Relaxed structures from a DFT study of these cases:
- MoO2Cl2 adsorbed on a full inhibitor layer of dichlorodimethylsilane (bound by SiMe2Cl2 + H* → SiC2H6Cl* + HCl; 2.8 per nm²) on amorphous SiO2 with 4.1 OH per nm²
- the reaction O-H* + MoO2Cl2 → O-MoO2Cl* + HCl at a full inhibitor layer of dichlorodimethylsilane (bound by SiMe2Cl2 + H* → SiC2H6Cl* + HCl; 2.8 per nm²) on amorphous SiO2 with 4.1 OH per nm²
- the reaction O-[C2H6ClSi]* + MoO2Cl2 → O-MoOCl2(O[C2H6ClSi])* at a full inhibitor layer of dichlorodimethylsilane (bound by SiMe2Cl2 + H* → SiC2H6Cl* + HCl; 2.8 per nm²) on amorphous SiO2 with 4.1 OH per nm²
- MoO2Cl2 adsorbed on a full inhibitor layer of dichlorodimethylsilane (bound by SiMe2Cl2 + H* → SiC2H6Cl* + HCl; 2.8 per nm²), less one molecule per cell, on amorphous SiO2 with 4.1 OH per nm²
- the reaction O-H* + MoO2Cl2 → O-MoO2Cl* + HCl at a full inhibitor layer of dichlorodimethylsilane (bound by SiMe2Cl2 + H* → SiC2H6Cl* + HCl; 2.8 per nm²), less one molecule per cell, on amorphous SiO2 with 4.1 OH per nm²
- the reaction O-[C2H6ClSi]* + MoO2Cl2 → O-MoOCl2(O[C2H6ClSi])* at a full inhibitor layer of dichlorodimethylsilane (bound by SiMe2Cl2 + H* → SiC2H6Cl* + HCl; 2.8 per nm²), less one molecule per cell, on amorphous SiO2 with 4.1 OH per nm²

They can include metastable forms and reference structures, such as a clean host or a free molecule. Learned potentials proposed many of the starting structures, and made any amorphous part.

A slab (C6Cl5H27MoO62Si32), relaxed in r2SCAN+rVV10 with the first 34 atoms held:
133
Lattice="12.0481 0 0 -0.1842 12.0409 0 0 0 27.5" pbc="T T F"
H 6.495 8.504 6
H 1.397 2.37 6.221
H 5.891 4.253 6.189
H 11.44 11.547 6.235
O 0.269 11.591 6.618
O 0.771 2.226 6.933
O 8.161 3.645 7.092
H 10.633 4.226 7.212
Si 6.606 3.958 7.436
Si 6.571 8.685 7.449
Si 0.771 0.764 7.654
O 7.192 10.182 7.743
H 2.94 4.14 7.884
Si 9.444 3.98 8.027
O 5.941 2.668 8.148
O 7.549 7.546 8.092
O 5.076 8.57 8.086
O 2.237 0.405 8.21
O 6.488 5.182 8.481
O 9.145 0.083 8.704
O 11.695 0.874 8.784
O 9.067 5.368 8.81
O 3.884 10.753 8.875
O 9.703 2.679 8.951
Si 7.654 6.183 8.968
Si 7.948 10.878 9
Si 3.326 0.06 9.347
Si 10.2 1.178 9.301
Si 4.285 9.267 9.312
O 8.806 9.659 9.647
O 2.968 8.441 9.835
O 6.863 11.426 10.101
O 5.329 9.28 10.562
O 2.308 11.819 10.685
Si 3.008 4.307 9.332
O 2.998 5.899 9.492
O 4.467 1.167 9.663
Si 5.356 2.521 9.659
O 4.376 3.752 9.985
O 1.799 3.605 10.152
O 7.298 6.47 10.511
Si 2.844 7.035 10.6
O 6.535 2.647 10.773
O 10.351 1.1 10.902
Si 9.209 9.469 11.208
O 1.404 6.817 11.324
O 10.701 9.996 11.45
O 11.731 3.302 11.543
O 4.125 7.05 11.609
O 9.052 3.188 11.735
Si 1.298 3.333 11.67
O 9.014 7.959 11.733
Si 7.132 11.488 11.718
Si 10.46 2.38 11.902
Si 4.976 8.414 11.932
O 7.938 0.888 12.033
Si 7.611 2.465 11.967
Si 7.667 7.08 11.952
Si 1.995 0.309 12.121
O 8.214 10.372 12.092
O 1.957 1.94 12.211
O 0.306 11.843 12.329
O 6.416 7.964 12.519
O 1.697 4.589 12.649
Si 1.166 6.127 12.781
Si 11.423 10.609 12.755
O 5.952 11.271 12.811
O 3.989 9.296 12.856
O 7.973 5.898 12.996
O 2.728 11.641 13.248
O 0.275 9.376 13.283
O 10.759 1.835 13.387
O 11.701 6.116 13.395
O 7.104 2.853 13.453
H 4.937 4.991 13.606
O 1.914 7.183 13.78
O 10.353 11.237 13.82
Si 3.354 10.313 13.946
Si 1.135 8.512 14.349
Si 10.267 0.695 14.416
Si 5.926 11.406 14.45
Si 8.517 5.678 14.499
O 9.245 4.221 14.601
C 4.711 4.695 14.633
H 4.878 3.623 14.732
O 8.741 1.065 14.757
Si 7.382 1.968 14.81
H 3.649 4.889 14.809
O 6.154 0.914 14.877
Si 11.232 6.582 14.898
O 9.632 6.822 14.86
O 2.271 9.523 14.874
O 4.518 10.799 14.932
H 10.075 4.17 15.092
O 7.089 10.596 15.236
O 0.011 7.911 15.367
O 7.297 5.765 15.541
Cl 4.984 7.627 15.694
O 11.192 0.785 15.756
O 1.084 2.839 15.904
Si 5.687 5.669 15.858
O 11.551 5.406 15.967
O 7.251 2.845 16.153
H 7.994 3.417 16.37
Cl 2.577 0.187 16.597
H 9.185 8.872 16.617
Mo 0.669 1.388 16.654
H 7.697 7.943 16.804
Si 7.259 10.352 16.854
C 8.232 8.828 17.148
H 4.929 9.805 17.463
C 5.456 5.179 17.621
Si 11.419 5.246 17.604
H 5.261 11.532 17.651
Cl 8.454 11.896 17.657
Cl 10.058 3.678 17.832
H 1.572 4.143 17.805
H 5.791 4.153 17.778
C 5.675 10.53 17.786
Cl 11.652 10.525 17.825
H 10.425 10.972 17.789
H 4.401 5.245 17.894
H 9.579 6.804 18.016
H 11.136 7.637 18.129
H 8.438 8.73 18.215
O 0.361 1.758 18.264
H 6.018 5.839 18.285
C 1.006 4.883 18.365
H 1.575 5.817 18.384
C 10.606 6.712 18.366
H 5.87 10.391 18.852
H 0.889 4.534 19.392
H 10.585 6.601 19.453

A slab (C6Cl4H26MoO62Si32), relaxed in r2SCAN+rVV10 with the first 34 atoms held:
131
Lattice="12.0481 0 0 -0.1842 12.0409 0 0 0 27.5" pbc="T T F"
H 6.495 8.504 6
H 1.397 2.37 6.221
H 5.891 4.253 6.189
H 11.44 11.547 6.235
O 0.269 11.591 6.618
O 0.771 2.226 6.933
O 8.161 3.645 7.092
H 10.633 4.226 7.212
Si 6.606 3.958 7.436
Si 6.571 8.685 7.449
Si 0.771 0.764 7.654
O 7.192 10.182 7.743
H 2.94 4.14 7.884
Si 9.444 3.98 8.027
O 5.941 2.668 8.148
O 7.549 7.546 8.092
O 5.076 8.57 8.086
O 2.237 0.405 8.21
O 6.488 5.182 8.481
O 9.145 0.083 8.704
O 11.695 0.874 8.784
O 9.067 5.368 8.81
O 3.884 10.753 8.875
O 9.703 2.679 8.951
Si 7.654 6.183 8.968
Si 7.948 10.878 9
Si 3.326 0.06 9.347
Si 10.2 1.178 9.301
Si 4.285 9.267 9.312
O 8.806 9.659 9.647
O 2.968 8.441 9.835
O 6.863 11.426 10.101
O 5.329 9.28 10.562
O 2.308 11.819 10.685
Si 3.017 4.306 9.327
O 3.045 5.9 9.469
O 4.471 1.162 9.662
Si 5.358 2.515 9.658
O 4.374 3.74 9.991
O 1.796 3.623 10.146
O 7.293 6.474 10.508
Si 2.867 7.027 10.579
O 6.536 2.646 10.769
O 10.344 1.096 10.903
Si 9.201 9.469 11.211
O 1.414 6.796 11.267
O 11.723 3.295 11.527
O 10.689 10.001 11.465
O 4.129 7.052 11.609
O 9.042 3.183 11.746
Si 1.29 3.327 11.656
O 9.01 7.957 11.735
Si 7.119 11.483 11.724
Si 10.452 2.377 11.898
Si 4.976 8.418 11.938
O 7.928 0.883 12.03
Si 7.6 2.458 11.971
Si 7.663 7.077 11.951
Si 1.993 0.304 12.123
O 8.205 10.369 12.096
O 1.953 1.939 12.201
O 0.302 11.84 12.319
O 6.416 7.962 12.523
O 1.676 4.583 12.645
Si 1.154 6.128 12.72
Si 11.421 10.614 12.762
O 5.946 11.267 12.828
O 3.992 9.293 12.874
O 7.97 5.882 12.98
O 2.717 11.626 13.249
O 11.665 6.159 13.264
O 0.261 9.376 13.3
O 10.759 1.841 13.386
O 7.071 2.841 13.453
H 4.933 4.834 13.687
O 1.903 7.169 13.734
O 10.38 11.249 13.856
Si 3.344 10.308 13.963
Si 1.129 8.487 14.336
Si 10.248 0.713 14.415
Si 8.501 5.636 14.483
Si 5.916 11.388 14.474
O 9.209 4.17 14.6
O 8.712 1.052 14.718
C 4.681 4.614 14.727
Si 7.359 1.955 14.81
Si 11.237 6.525 14.803
O 6.139 0.899 14.899
H 4.807 3.545 14.898
H 3.626 4.862 14.868
O 9.641 6.752 14.853
O 2.259 9.499 14.878
H 10.08 4.134 15.015
O 4.496 10.802 14.958
O 7.081 10.564 15.237
O 0.01 7.834 15.334
O 7.279 5.738 15.515
O 11.63 5.254 15.734
Cl 4.949 7.574 15.691
O 11.113 0.886 15.79
Si 5.685 5.636 15.892
O 1.871 0.389 16.134
O 7.26 2.833 16.157
H 8.015 3.401 16.339
H 9.269 8.836 16.493
H 7.801 7.878 16.713
H 1.611 3.374 16.838
Si 7.338 10.29 16.846
Mo 0.391 0.252 16.925
C 8.339 8.761 17.059
Si 11.832 4.947 17.343
H 2.197 4.947 17.383
H 5.05 9.636 17.514
Cl -0.078 10.142 17.542
C 1.441 4.176 17.558
Cl 8.517 11.83 17.622
C 5.549 5.196 17.678
H 5.312 11.375 17.7
Cl 10.311 3.612 17.804
H 5.862 4.162 17.834
C 5.772 10.392 17.822
H 4.523 5.306 18.034
H 10.611 6.949 18.088
H 0.311 7.201 18.136
H 8.589 8.636 18.115
O 0.481 1.218 18.297
H 6.185 5.85 18.278
C 11.565 6.478 18.337
H 1.583 3.768 18.559
H 6 10.257 18.881
H 11.564 6.255 19.405

A slab (C6Cl5H27MoO62Si32), relaxed in r2SCAN+rVV10 with the first 34 atoms held:
133
Lattice="12.0481 0 0 -0.1842 12.0409 0 0 0 27.5" pbc="T T F"
H 6.495 8.504 6
H 1.397 2.37 6.221
H 5.891 4.253 6.189
H 11.44 11.547 6.235
O 0.269 11.591 6.618
O 0.771 2.226 6.933
O 8.161 3.645 7.092
H 10.633 4.226 7.212
Si 6.606 3.958 7.436
Si 6.571 8.685 7.449
Si 0.771 0.764 7.654
O 7.192 10.182 7.743
H 2.94 4.14 7.884
Si 9.444 3.98 8.027
O 5.941 2.668 8.148
O 7.549 7.546 8.092
O 5.076 8.57 8.086
O 2.237 0.405 8.21
O 6.488 5.182 8.481
O 9.145 0.083 8.704
O 11.695 0.874 8.784
O 9.067 5.368 8.81
O 3.884 10.753 8.875
O 9.703 2.679 8.951
Si 7.654 6.183 8.968
Si 7.948 10.878 9
Si 3.326 0.06 9.347
Si 10.2 1.178 9.301
Si 4.285 9.267 9.312
O 8.806 9.659 9.647
O 2.968 8.441 9.835
O 6.863 11.426 10.101
O 5.329 9.28 10.562
O 2.308 11.819 10.685
Si 3.02 4.308 9.331
O 3.03 5.901 9.48
O 4.474 1.164 9.667
Si 5.364 2.518 9.66
O 4.382 3.745 9.991
O 1.806 3.615 10.152
O 7.304 6.47 10.513
Si 2.857 7.03 10.593
O 6.562 2.664 10.757
O 10.344 1.083 10.901
Si 9.217 9.478 11.208
O 1.416 6.788 11.305
O 11.745 3.273 11.539
O 10.703 10.01 11.464
O 4.132 7.053 11.608
Si 1.314 3.324 11.669
O 9.028 7.964 11.719
Si 7.124 11.477 11.723
O 9.079 3.167 11.845
Si 10.498 2.329 11.92
Si 7.673 7.103 11.947
Si 4.98 8.417 11.935
O 7.937 0.881 12.003
Si 7.601 2.447 11.977
Si 1.999 0.297 12.126
O 8.209 10.365 12.093
O 1.973 1.931 12.205
O 0.313 11.831 12.341
O 6.426 7.988 12.512
O 1.712 4.573 12.657
Si 1.181 6.119 12.772
Si 11.42 10.608 12.784
O 5.958 11.283 12.838
O 4.008 9.289 12.881
O 7.973 5.947 13.014
O 2.742 11.622 13.239
O 0.254 9.361 13.315
O 10.797 1.809 13.405
O 7.056 2.835 13.449
O 11.717 6.103 13.375
H 9.325 3.876 13.618
O 1.933 7.185 13.755
O 10.356 11.243 13.843
Si 3.356 10.303 13.961
H 4.904 4.691 14.062
Si 1.137 8.491 14.361
Si 10.258 0.7 14.455
O 9.274 4.243 14.511
Si 8.537 5.692 14.506
Si 5.92 11.408 14.483
O 8.695 1.05 14.67
Si 7.359 1.96 14.818
O 6.118 0.922 14.912
Si 11.272 6.514 14.909
O 9.683 6.784 14.905
O 2.265 9.519 14.881
H 2.544 2.451 15.022
O 4.498 10.817 14.96
C 4.725 4.582 15.134
H 1.592 0.971 15.227
H 3.681 4.847 15.321
O 7.085 10.602 15.26
H 4.876 3.538 15.408
O 0.051 7.842 15.383
O 7.369 5.767 15.592
H 3.3 1.012 15.72
C 2.373 1.588 15.669
Cl 5.049 7.618 15.734
O 11.123 0.901 15.801
O 11.685 5.291 15.905
Si 5.819 5.717 16.103
O 7.309 2.854 16.152
H 8.152 3.203 16.473
H 10.784 0.496 16.607
H 9.316 8.951 16.618
H 7.866 7.959 16.744
Si 7.334 10.356 16.874
C 8.355 8.853 17.128
O 0.574 3.177 17.151
Si 1.846 2.116 17.348
O 9.858 3.636 17.339
Mo 11.323 4.414 17.529
H 5.046 9.718 17.561
Cl 8.492 11.933 17.64
H 5.295 11.465 17.675
C 5.762 10.49 17.839
H 3.461 3.874 17.852
C 5.862 5.469 17.93
H 6.153 4.442 18.162
H 8.555 8.716 18.192
C 3.152 2.952 18.347
Cl 10.663 6.516 18.278
Cl 1.115 0.511 18.404
H 4.03 2.307 18.439
H 4.9 5.674 18.4
H 6.603 6.14 18.369
H 5.985 10.405 18.904
H 2.794 3.197 19.347
Cl 11.848 4.058 19.762

A slab (C6Cl5H27MoO62Si32), relaxed in r2SCAN+rVV10 with the first 34 atoms held:
133
Lattice="12.0481 0 0 -0.1842 12.0409 0 0 0 27.5" pbc="T T F"
H 6.495 8.504 6
H 1.397 2.37 6.221
H 5.891 4.253 6.189
H 11.44 11.547 6.235
O 0.269 11.591 6.618
O 0.771 2.226 6.933
O 8.161 3.645 7.092
H 10.633 4.226 7.212
Si 6.606 3.958 7.436
Si 6.571 8.685 7.449
Si 0.771 0.764 7.654
O 7.192 10.182 7.743
H 2.94 4.14 7.884
Si 9.444 3.98 8.027
O 5.941 2.668 8.148
O 7.549 7.546 8.092
O 5.076 8.57 8.086
O 2.237 0.405 8.21
O 6.488 5.182 8.481
O 9.145 0.083 8.704
O 11.695 0.874 8.784
O 9.067 5.368 8.81
O 3.884 10.753 8.875
O 9.703 2.679 8.951
Si 7.654 6.183 8.968
Si 7.948 10.878 9
Si 3.326 0.06 9.347
Si 10.2 1.178 9.301
Si 4.285 9.267 9.312
O 8.806 9.659 9.647
O 2.968 8.441 9.835
O 6.863 11.426 10.101
O 5.329 9.28 10.562
O 2.308 11.819 10.685
Si 3.019 4.306 9.331
O 3.026 5.899 9.48
O 4.474 1.164 9.667
Si 5.364 2.518 9.66
O 4.383 3.746 9.991
O 1.808 3.608 10.152
O 7.303 6.47 10.513
Si 2.857 7.03 10.591
O 6.562 2.663 10.759
O 10.343 1.083 10.901
Si 9.216 9.478 11.209
O 1.416 6.789 11.302
O 11.744 3.272 11.538
O 10.701 10.01 11.469
O 4.134 7.05 11.606
Si 1.314 3.321 11.669
O 9.026 7.963 11.72
Si 7.122 11.477 11.723
O 9.076 3.167 11.844
Si 10.496 2.33 11.918
Si 7.671 7.102 11.946
Si 4.979 8.416 11.933
O 7.936 0.88 12.005
Si 7.6 2.446 11.979
Si 1.999 0.295 12.128
O 8.206 10.364 12.093
O 1.971 1.929 12.211
O 0.315 11.825 12.343
O 6.425 7.987 12.512
O 1.711 4.574 12.653
Si 1.181 6.119 12.767
Si 11.417 10.607 12.79
O 5.953 11.283 12.834
O 4.002 9.287 12.876
O 7.969 5.944 13.012
O 2.744 11.622 13.241
O 0.246 9.358 13.325
O 10.794 1.811 13.403
O 11.714 6.102 13.369
O 7.055 2.832 13.452
H 9.324 3.87 13.626
O 1.932 7.183 13.753
O 10.356 11.245 13.851
H 4.892 4.7 14.03
Si 3.355 10.3 13.96
Si 1.136 8.487 14.363
Si 10.26 0.705 14.458
O 9.267 4.24 14.517
Si 8.532 5.69 14.505
Si 5.92 11.404 14.479
O 8.697 1.051 14.675
Si 7.357 1.955 14.82
O 6.117 0.916 14.913
Si 11.27 6.507 14.902
O 9.682 6.78 14.9
O 2.264 9.516 14.882
O 4.502 10.805 14.959
C 4.725 4.574 15.102
H 2.763 2.149 15.198
O 7.089 10.597 15.247
H 3.678 4.818 15.303
H 1.559 0.856 15.36
H 4.897 3.528 15.359
O 0.052 7.829 15.387
O 7.363 5.769 15.59
Cl 5.037 7.612 15.692
O 11.135 0.919 15.795
C 2.393 1.355 15.851
O 11.68 5.271 15.889
H 3.202 0.637 16.001
Si 5.804 5.715 16.078
O 7.305 2.851 16.154
H 8.152 3.188 16.475
H 10.814 0.521 16.612
H 9.338 8.952 16.557
H 7.903 7.948 16.733
Si 7.351 10.341 16.858
C 8.393 8.851 17.093
O 0.729 3.238 17.152
O 9.969 3.477 17.29
Si 1.838 2.031 17.467
Mo 11.366 4.364 17.502
H 5.064 9.677 17.528
Cl 8.488 11.928 17.632
H 5.319 11.418 17.707
C 5.782 10.437 17.833
H 3.731 3.494 17.934
C 5.812 5.478 17.907
H 6.146 4.469 18.157
Cl 10.542 6.415 18.243
H 8.621 8.727 18.154
H 4.824 5.639 18.34
H 6.501 6.19 18.366
Cl 0.85 0.579 18.545
C 3.186 2.74 18.506
H 3.894 1.958 18.789
H 6.008 10.308 18.893
H 2.799 3.2 19.415
Cl 11.842 4.033 19.748
